Relaxed crystal structures

Be (Im-3m), relaxed in r2SCAN:
{"group": "Im-3m", "cell": {"a": 2.5}, "sites": [["Be", "2a", 0, 0, 0]]}

WBeB (I41md), relaxed in r2SCAN:
{"group": "I4_1md", "cell": {"a": 3.152, "c": 11.164}, "sites": [["W", "4a", 0, 0, 0], ["Be", "4a", 0, 0, 0.5846], ["B", "4a", 0, 0, 0.4193]]}

Tc2BeB (Amm2), relaxed in PBE:
{"group": "Amm2", "cell": {"a": 3.129, "b": 3.055, "c": 8.624}, "sites": [["Tc", "2a", 0, 0, 0.146], ["B", "2a", 0, 0, 0.4374], ["Tc", "2b", 0.5, 0, 0.8616], ["Be", "2b", 0.5, 0, 0.5714]]}
